Relaxed crystal structures

Na2Ga2S3 (C2/m), relaxed in r2SCAN+rVV10:
{"group": "C2/m", "cell": {"a": 6.502, "b": 11.253, "c": 8.283, "beta": 105.02}, "sites": [["Na", "2a", 0, 0, 0], ["Na", "2d", 0, 0.5, 0.5], ["Na", "4g", 0, 0.3404, 0], ["Ga", "8j", 0.0493, 0.1677, 0.6499], ["S", "4i", 0.2452, 0, 0.7635], ["S", "8j", 0.2389, 0.1716, 0.232]]}

KCd4Ga5S12 (P1), relaxed in r2SCAN+rVV10:
{"group": "P1", "cell": {"a": 8.439, "b": 8.471, "c": 8.791, "alpha": 108.58, "beta": 106.46, "gamma": 108.16}, "sites": [["K", "1a", 0.0034, 0.0059, 0.0052], ["Cd", "1a", 0.4082, 0.6486, 0.7175], ["Cd", "1a", 0.5015, 0.3401, 0.9316], ["Cd", "1a", 0.6276, 0.7005, 0.3987], ["Cd", "1a", 0.7176, 0.4021, 0.6342], ["Ga", "1a", 0.024, 0.1797, 0.5493], ["Ga", "1a", 0.1859, 0.5475, 0.0213], ["Ga", "1a", 0.3219, 0.9311, 0.4635], ["Ga", "1a", 0.5623, 0.0209, 0.1868], ["Ga", "1a", 0.9429, 0.4693, 0.3291], ["S", "1a", 0.0704, 0.6718, 0.2196], ["S", "1a", 0.151, 0.3682, 0.4381], ["S", "1a", 0.2173, 0.0651, 0.6579], ["S", "1a", 0.2975, 0.7827, 0.9488], ["S", "1a", 0.3536, 0.4232, 0.1391], ["S", "1a", 0.433, 0.1396, 0.3605], ["S", "1a", 0.5474, 0.8884, 0.6243], ["S", "1a", 0.6677, 0.5965, 0.8752], ["S", "1a", 0.7058, 0.213, 0.082], ["S", "1a", 0.7813, 0.9348, 0.2977], ["S", "1a", 0.8829, 0.631, 0.5415], ["S", "1a", 0.9435, 0.2919, 0.7748]]}
